Relaxed structures: amorphous Hf62Zr38 oxynitride with 47% N

A learned potential made each cell by melting and quenching, and DFT then relaxed it at 0 K.

A cell of the glass, with its volume free (Hf23N28O32Zr14), relaxed in r2SCAN+rVV10:
97
Lattice="10.7804 0 0 0 10.7804 0 0 0 10.7804" pbc="T T T"
O 4.587 2.651 0.104
N 9.908 0.957 0.188
O 7.018 5.612 0.34
N 5.232 8.368 0.354
N 1.96 0.351 0.467
N 10.524 8.953 0.465
Zr 8.561 2.52 0.713
O 7.85 8.863 0.66
Hf 6.252 10.227 0.743
Hf 3.289 6.932 0.764
Zr 5.609 4.193 0.99
N 2.226 3.071 1.114
N 1.485 6.023 1.312
Hf 3.679 1.209 1.368
Hf 0.642 1.73 1.437
Zr 10.422 6.939 1.526
Hf 6.614 7.226 1.491
Hf 9.336 10.224 1.716
N 10.058 3.463 1.825
Hf 1.696 9.453 1.798
O 7.791 0.914 1.933
O 5.028 5.89 2.029
O 7.185 3.446 2.277
N 5.379 0.184 2.439
O 3.271 8.089 2.459
Hf 1.314 4.452 2.621
N 8.429 6.614 2.61
N 0.181 0.133 2.679
O 4.637 2.712 2.66
O 0.48 8.195 2.925
Hf 8.851 4.624 3.13
N 2.794 10.736 3.083
Hf 6.413 1.738 3.358
N 5.982 7.919 3.441
O 8.53 9.509 3.4
O 1.428 2.485 3.643
Zr 4.429 9.544 3.579
O 2.996 4.837 3.814
N 10.683 5.449 3.833
Zr 4.57 6.481 3.975
Hf 8.033 7.929 4.268
Zr 1.07 0.524 4.486
Zr 3.4 2.903 4.505
Zr 0.85 7.415 4.763
O 7.164 0.696 5
O 5.485 2.689 5.008
N 8.315 3.955 4.989
N 3.111 7.48 5.068
O 9.947 0.483 5.473
N 9.688 7.732 5.618
O 4.681 9.955 5.553
O 2.672 1.244 5.656
N 1.219 9.413 5.726
N 5.276 5.799 5.85
Hf 8.696 2.117 5.882
Hf 9.973 5.029 5.984
O 7.005 8.441 6.058
N 3.46 3.721 6.378
Hf 3.099 5.845 6.437
N 1.071 5.953 6.37
N 10.395 3.096 6.583
Hf 3.106 9.033 6.615
Zr 10.122 9.525 6.617
Hf 5.545 3.844 6.66
Hf 6.498 10.473 6.689
Zr 6.187 7.147 7.348
N 7.487 1.766 7.528
O 5.084 0.806 7.647
Zr 3.161 1.59 7.552
O 6.709 5.029 7.914
N 3.032 7.287 7.887
O 5.272 8.896 7.921
N 9.878 5.453 8.047
O 8.282 9.899 7.985
O 10.648 0.289 8.249
Hf 0.895 6.647 8.336
N 2.654 10.322 8.277
O 4.549 3.141 8.483
Zr 0.111 3.585 8.469
O 10.712 8.474 8.479
O 7.575 7.211 8.821
Hf 8.919 1.012 8.916
O 1.888 2.418 8.883
O 1.559 5.009 9.267
Hf 5.811 1.776 9.357
Zr 8.128 5.076 9.352
N 9.244 3.119 9.51
Hf 4.043 9.251 9.575
Zr 9.002 8.331 9.714
Hf 1.052 10.152 9.689
Hf 2.928 3.748 10.105
O 7.357 0.64 10.176
O 6.892 3.335 10.312
N 4.741 0.251 10.423
O 9.511 6.532 10.465
O 4.143 5.284 10.564
N 2.354 8.467 10.556

A cell of the glass, with its volume free (Hf24N30O33Zr15), relaxed in r2SCAN+rVV10:
102
Lattice="10.9214 0 0 0 10.9214 0 0 0 10.9214" pbc="T T T"
O 9.41 6.391 0.073
Hf 5.54 10.227 0.134
N 9.756 0.821 0.174
O 6.863 0.912 0.179
N 4.357 3.038 0.164
O 7.25 3.433 0.284
N 3.802 5.872 0.64
O 7.83 9.282 0.576
N 0.957 5.064 0.757
O 1.727 0.113 1.012
O 10.841 9.058 1.027
Hf 0.157 6.885 1.067
N 5.224 8.403 1.144
O 4.527 0.64 1.246
Hf 2.797 4.077 1.22
Zr 8.762 4.603 1.196
Hf 0.391 1.715 1.324
Zr 5.832 2.336 1.515
O 7.306 5.952 1.704
O 2.273 7.945 1.73
Hf 9.083 10.515 1.709
Hf 6.961 7.857 2.023
O 9.991 3.143 2.206
N 4.702 4.488 2.61
N 10.036 6.056 2.627
Hf 3.863 6.673 2.623
Hf 1.591 9.696 2.624
N 7.745 0.802 2.806
O 7.592 3.56 2.777
N 1.872 2.815 2.876
N 10.789 0.239 3.058
Zr 0.388 4.478 3.376
O 4.976 2.015 3.489
N 2.322 5.441 3.452
N 5.754 7.025 3.523
N 8.393 8.981 3.453
Zr 6.427 5.002 3.638
Hf 8.808 2.326 3.884
N 2.649 10.73 4.018
O 0.652 8.564 4.105
Zr 3.635 3.779 4.214
O 5.392 9.839 4.17
Hf 7.242 10.504 4.289
Zr 9.38 6.885 4.436
Zr 1.327 1.55 4.509
N 3.332 7.904 4.647
Hf 4.377 0.711 4.83
Zr 10.228 9.97 4.825
N 10.649 2.948 4.882
O 7.878 5.803 4.891
N 10.85 5.648 5.228
Hf 1.839 6.53 5.218
Hf 5.258 7.99 5.212
O 8.798 0.517 5.295
O 5.361 4.259 5.256
O 7.745 3.045 5.455
N 3.054 2.179 5.596
Zr 2.335 9.483 5.815
O 6.177 0.722 6.029
O 9.62 8.364 5.978
N 0.653 10.905 6.07
N 2.668 5.164 6.436
O 5.827 6.447 6.539
O 3.916 10.335 6.625
Hf 10.513 4.106 6.709
O 6.275 8.944 6.753
Hf 8.015 1.611 6.935
Hf 6.615 4.496 6.943
N 1.568 7.859 6.913
O 8.707 4.801 7.243
Zr 3.04 3.454 7.383
Zr 10.521 7.909 7.726
O 1.052 2.952 7.82
Hf 5.686 10.614 7.813
O 4.911 3.854 7.943
Zr 0.252 0.791 7.963
N 9.672 2.114 7.954
O 7.124 2.844 8.241
Hf 2.329 6.402 8.287
Hf 6.209 7.402 8.27
N 7.687 0.194 8.438
N 0.076 5.764 8.392
N 8.485 7.743 8.573
N 10.528 9.717 8.861
N 6.715 5.536 9.003
N 4.247 6.975 8.976
Zr 8.78 5.723 9.106
O 1.792 0.439 9.227
N 2.693 4.591 9.217
O 4.722 0.624 9.315
O 6.144 9.216 9.342
Hf 8.475 9.588 9.498
Hf 0.74 4.118 9.826
Zr 4.79 4.825 9.84
Zr 8.195 2.063 9.909
O 1.592 7.733 9.959
O 9.506 3.876 10.21
Hf 1.151 9.721 10.326
O 3.371 9.778 10.524
Hf 3.235 1.185 10.649
Hf 3.637 7.756 10.792
N 1.634 2.581 10.91

A cell of the glass, with its volume free (Hf23N28O32Zr14), relaxed in r2SCAN+rVV10:
97
Lattice="10.848 0 0 0 10.848 0 0 0 10.848" pbc="T T T"
O 5.065 3.224 0.137
N 8.49 5.515 0.124
Hf 0.75 1.419 0.236
Zr 7.327 7.371 0.174
Hf 10.256 6.792 0.36
O 5.809 5.972 0.503
Hf 8.491 1.205 0.789
Zr 1.684 4.627 0.928
Hf 5.405 10.098 0.901
Zr 6.763 4.327 1.063
O 10.171 0.207 1.252
Hf 3.762 2.043 1.326
N 10.819 3.084 1.375
Hf 4.329 7.077 1.362
N 9.025 7.99 1.69
O 6.123 8.314 1.938
O 2.012 0.989 1.95
N 2.69 6.098 2.046
N 0.114 5.885 2.129
N 1.239 9.329 2.3
N 4.654 0.433 2.517
N 2.719 3.514 2.541
Zr 10.196 9.579 2.62
Hf 9.767 4.317 2.66
O 7.875 1.335 2.774
O 5.7 3.179 2.788
O 3.687 8.469 2.82
N 7.821 5.061 2.862
Zr 1.529 7.455 3.117
Zr 1.219 2.391 3.395
N 5.045 6.087 3.378
Hf 2.798 10.309 3.405
Zr 8.727 6.967 3.54
Hf 5.911 1.388 3.785
Hf 3.199 5.11 3.876
N 10.117 2.927 4.119
O 10.446 7.934 4.076
Hf 5.442 8.078 4.062
Hf 6.298 4.64 4.21
O 10.115 10.772 4.35
O 7.371 8.008 4.422
Hf 8.797 1.41 4.645
N 2.118 1.083 4.691
O 9.904 5.467 4.842
N 2.15 6.582 4.936
N 1.725 9.304 5.044
O 4.489 9.718 4.991
O 7.031 0.304 5.129
O 7.325 2.927 5.167
O 1.593 3.65 5.221
O 4.402 4.203 5.319
O 4.732 1.627 5.404
Zr 0.842 0.091 5.856
O 4.853 7.323 5.903
Hf 10.531 3.951 6.01
Hf 0.207 7.135 5.97
O 6.651 5.268 6.109
Zr 3.118 8.444 6.281
O 10.057 1.639 6.36
Zr 3.103 2.565 6.352
O 9.209 7.557 6.616
Hf 5.549 0.24 6.737
Zr 4.699 5.515 6.975
Hf 7.18 3.563 7.163
O 0.443 5.491 7.172
O 1.804 1.214 7.378
N 1.24 8.112 7.548
N 2.991 4.396 7.61
O 6.599 9.57 7.586
N 3.945 9.899 7.697
N 7.08 1.52 7.848
N 9.09 3.645 7.809
Hf 8.248 8.48 7.996
O 9.669 10.138 7.985
Hf 9.127 1.239 8.115
N 4.365 1.88 8.117
O 3.719 7.017 8.121
O 5.691 4.303 8.401
Zr 1.756 6.205 8.725
Hf 5.108 8.394 8.755
Hf 3.099 0.451 8.92
N 6.862 7.369 9.031
Hf 0.369 9.018 9.164
Hf 3.759 3.696 9.35
Zr 6.056 1.669 9.766
O 9.339 8.194 9.768
O 1.342 10.652 9.848
N 9.892 1.756 9.903
Zr 9.439 3.882 9.897
O 0.299 5.033 10.059
O 3.031 5.363 10.282
N 1.087 7.511 10.255
N 2.377 2.617 10.541
N 4.376 0.613 10.591
N 4.613 8.522 10.664
N 7.072 0.05 10.823
N 7.636 2.866 10.772

A cell of the glass, with its volume free (Hf24N30O33Zr15), relaxed in r2SCAN+rVV10:
102
Lattice="10.9122 0 0 0 10.9122 0 0 0 10.9122" pbc="T T T"
Hf 0.348 3.495 0.042
Zr 4.187 8.715 0.047
N 7.905 7.027 0.215
O 9.419 4.439 0.367
Zr 9.95 6.482 0.609
O 4.516 1.932 0.687
Zr 2.601 1.021 0.777
Zr 7.48 9.242 0.949
Hf 0.07 9.59 0.894
O 3.475 4.757 1.127
O 0.863 5.306 1.059
N 6.373 4.183 1.32
O 2.867 7.42 1.281
O 0.95 2.276 1.51
O 1.952 10.08 1.564
Hf 6.702 2.079 1.922
N 10.853 7.801 1.926
O 5.034 9.173 1.864
O 6.938 0.042 2.11
Hf 7.238 6.045 2.1
O 5.316 6.613 2.124
N 10.366 10.477 2.631
Zr 1.483 6.428 2.668
O 9.161 5.865 2.812
N 7.807 8.432 2.756
O 2.831 1.162 2.868
Zr 4.714 4.673 2.925
N 8.338 2.38 3.07
Hf 4.293 7.973 3.334
Zr 1.52 2.86 3.35
O 5.626 2.718 3.512
Hf 1.497 10.599 3.527
Zr 9.788 8.588 3.606
N 0.828 4.746 3.847
O 3.256 6.21 3.814
Hf 6.712 9.897 3.907
Hf 9.471 0.967 4.079
N 3.29 3.629 4.096
N 6.455 5.335 4.092
O 0.54 7.231 4.353
N 2.886 9.213 4.408
N 0.607 1.464 4.516
Hf 7.432 3.468 4.685
Zr 9.976 5.662 4.733
N 5.633 8.374 4.819
O 5.36 0.298 4.855
Hf 4.343 2.208 5.147
N 0.096 9.808 5.161
N 8.182 10.462 5.204
N 8.943 7.51 5.253
Hf 2.313 5.013 5.482
N 8.924 2.123 5.739
Zr 7.06 6.688 5.651
Hf 1.48 8.297 5.81
O 3.018 0.856 5.915
N 8.496 4.821 5.868
Hf 4.171 9.965 5.982
N 6.15 2.697 6.194
Hf 1.018 0.653 6.447
O 0.289 4.978 6.512
N 2.667 6.714 6.549
N 3.453 3.695 6.694
Hf 9.32 9.068 6.698
Hf 7.403 0.995 6.757
Hf 9.716 3.36 7.08
O 5.78 5.956 7.248
O 2.271 9.75 7.166
N 0.084 7.955 7.361
O 4.836 8.656 7.37
N 0.63 2.334 7.553
Zr 5.324 3.953 7.619
N 7.824 7.774 7.734
O 10.64 10.505 7.685
N 5.681 0.222 7.83
Hf 4.007 6.889 8.034
O 8.219 10.41 8.065
O 8.384 2.242 8.282
Zr 10.734 6.153 8.297
Hf 2.278 3.358 8.449
Hf 6.454 9.244 8.406
O 9.024 5.056 8.683
Hf 1.191 9.009 8.859
O 4.444 2.582 9.004
Hf 7.259 6.375 9.188
N 3.725 5.152 9.272
Zr 9.805 0.399 9.369
N 6.476 4.43 9.402
N 1.018 4.765 9.355
N 2.854 7.874 9.511
O 5.579 7.568 9.613
Hf 5.288 0.864 9.765
N 0.173 7.427 10.047
Zr 8.104 3.388 10.094
N 0.701 10.602 10.098
O 2.074 2.418 10.219
O 9.92 2.176 10.304
O 6.127 9.892 10.334
O 3.678 10.629 10.377
Hf 2.327 6.076 10.54
O 6.963 1.766 10.678
Zr 4.815 3.923 10.731
O 9.077 10.035 10.89

A cell of the glass, with its volume free (Hf23N28O32Zr14), relaxed in r2SCAN+rVV10:
97
Lattice="10.7707 0 0 0 10.7707 0 0 0 10.7707" pbc="T T T"
O 9.186 4.943 0.035
Hf 3.566 9.804 0.346
Hf 9.933 1.281 0.415
Zr 9.579 8.612 0.495
Hf 7.016 3.006 0.573
O 3.149 3.328 0.741
Hf 6.833 10.492 0.714
N 0.435 2.823 0.801
N 2.392 8.216 1.05
Zr 0.261 4.824 1.166
Hf 8.132 6.153 1.508
N 10.488 10.26 1.497
O 4.738 5.801 1.59
Hf 3.817 1.727 1.711
N 8.069 1.26 1.943
N 9.971 6.91 1.971
O 7.953 9.112 1.994
O 5.574 2.778 2.209
N 7.742 4.173 2.184
N 5.45 10.641 2.448
N 2.795 10.653 2.384
O 1.786 5.573 2.496
Hf 1.296 9.34 2.478
Hf 3.351 6.848 2.625
O 6.864 6.608 3.047
Hf 9.248 10.671 3.12
Hf 6.433 1.35 3.546
O 3.168 2.458 3.492
N 0.014 4.37 3.492
Zr 6.594 8.541 3.53
Zr 9.077 3.282 3.603
Zr 5.974 4.683 3.627
O 1.703 7.789 3.739
N 4.534 8.215 3.75
Hf 0.105 6.442 3.866
O 10.305 1.457 3.952
Hf 2.227 4.116 4.022
N 3.887 5.46 4.119
Hf 3.953 10.143 4.063
O 10.731 9.695 4.168
O 7.675 10.157 4.334
O 5.521 2.881 4.723
N 7.992 4.534 4.817
O 7.915 1.813 4.927
O 5.382 0.404 5.164
O 9.472 7.157 5.191
N 2.588 0.34 5.401
Hf 0.547 0.386 5.429
O 6.63 7.839 5.443
Hf 4.633 6.912 5.542
O 0.911 5.982 5.768
Hf 3.827 2.051 5.86
N 2.298 3.364 5.935
N 5.915 5.237 5.952
Hf 7.067 3.224 6.234
Zr 7.803 6.218 6.175
Zr 7.488 10.626 6.388
N 4.033 8.566 6.685
O 10.199 1.183 6.917
O 3.531 5.849 6.939
Hf 10.657 7.578 6.86
N 0.811 9.5 6.935
N 8.847 9.38 7.224
O 5.274 2.967 7.348
Hf 2.805 9.974 7.278
Zr 1.806 4.809 7.368
N 7.499 1.542 7.578
N 8.315 4.266 7.618
O 3.832 0.96 7.689
Zr 5.044 4.992 7.937
O 9.026 6.86 7.908
O 6.237 9.942 8.001
N 6.422 6.784 8.133
O 1.063 6.621 8.193
Zr 9.474 2.617 8.266
O 0.533 3.602 8.502
Zr 10.349 10.267 8.474
Zr 5.694 1.231 8.59
Zr 4.769 8.159 8.649
Zr 7.738 8.529 8.768
O 3.202 3.922 8.885
Hf 7.93 5.512 9.278
N 2.979 9.205 9.252
N 0.265 1.127 9.486
N 3.88 6.535 9.474
O 0.095 8.568 9.677
Hf 1.961 7.369 9.877
Hf 1.771 2.587 9.985
N 6.123 4.448 10.021
O 8.575 2.435 10.123
N 8.521 10.101 10.107
N 8.023 7.289 10.524
O 5.469 9.171 10.542
N 5.85 1.339 10.631
O 2.958 0.948 10.692
Hf 4.103 4.931 10.718
O 1.685 5.488 10.698
